Relaxed structures: Pm-3m TbHg(100) on Fm-3m SrO(100)

1 cell of TbHg(100) on 1 of SrO(100), with [001] along [011]; the film is strained by −1.5% and −1.5% in the plane and +1.9% along its normal. The learned potential PET-MAD placed the film on the substrate, for up to three pairs of terminations. DFT then relaxed up to 6 Å on each side of the interface, with the rest of the substrate held and the rest of the film rigid, and the same atoms of each slab alone.

The interface (4 Hg, 7 O, 7 Sr and 4 Tb atoms), relaxed in r2SCAN+rVV10:
22
Lattice="3.6408 0 0 0 3.6408 0 0 0 44.8" pbc="T T F"
Sr 3.64 0 6.97
O 1.819 1.816 7.041
O 3.639 0.001 9.521
Sr 1.821 1.822 9.52
Sr 0 0 12.101
O 1.82 1.82 12.101
O 0 0 14.676
Sr 1.82 1.82 14.676
Sr 0 0 17.25
O 1.82 1.82 17.25
O 0.003 0 19.841
Sr 1.823 1.82 19.797
Sr 0.005 3.64 22.348
O 1.826 1.82 22.519
Tb 1.827 1.819 24.845
Hg 0.008 3.64 26.548
Tb 1.83 1.818 28.504
Hg 0.01 3.639 30.341
Tb 1.831 1.818 32.222
Hg 0.014 0.004 34.118
Tb 1.831 1.814 36.01
Hg 0.01 3.633 37.709

The strained slab of Pm-3m TbHg(100) alone (4 Hg and 4 Tb atoms), relaxed in r2SCAN+rVV10:
8
Lattice="3.6408 0 0 0 3.6408 0 0 0 26.88" pbc="T T F"
Tb 1.833 1.821 7.111
Hg 0.012 0 8.744
Tb 1.832 1.82 10.719
Hg 0.011 3.64 12.539
Tb 1.832 1.819 14.421
Hg 0.015 0.005 16.317
Tb 1.832 1.815 18.208
Hg 0.011 3.634 19.908

The interface (4 Hg, 7 O, 7 Sr and 4 Tb atoms), relaxed in r2SCAN+rVV10:
22
Lattice="3.6408 0 0 0 3.6408 0 0 0 44.8" pbc="T T F"
Sr 3.64 0 6.908
O 1.819 1.816 6.978
O 3.639 0.001 9.459
Sr 1.821 1.822 9.458
Sr 0 0 12.039
O 1.82 1.82 12.039
O 0 0 14.614
Sr 1.82 1.82 14.614
Sr 0 0 17.188
O 1.82 1.82 17.188
O 0 0 19.78
Sr 1.82 1.82 19.758
O 1.821 1.821 22.232
Sr 0 0 22.356
Hg 1.819 1.821 24.771
Tb 0 0.001 26.599
Hg 1.821 1.83 28.534
Tb 0 0.009 30.343
Hg 1.821 1.829 32.224
Tb 0.001 0.005 34.064
Hg 1.821 1.832 36.057
Tb 0.002 0.004 37.785

The strained slab of Pm-3m TbHg(100) alone (4 Hg and 4 Tb atoms), relaxed in r2SCAN+rVV10:
8
Lattice="3.6408 0 0 0 3.6408 0 0 0 26.88" pbc="T T F"
Hg 1.824 1.834 6.941
Tb 0.003 0.014 8.694
Hg 1.824 1.841 10.59
Tb 0.002 0.017 12.461
Hg 1.822 1.837 14.343
Tb 0.002 0.013 16.183
Hg 1.823 1.84 18.176
Tb 0.003 0.013 19.904
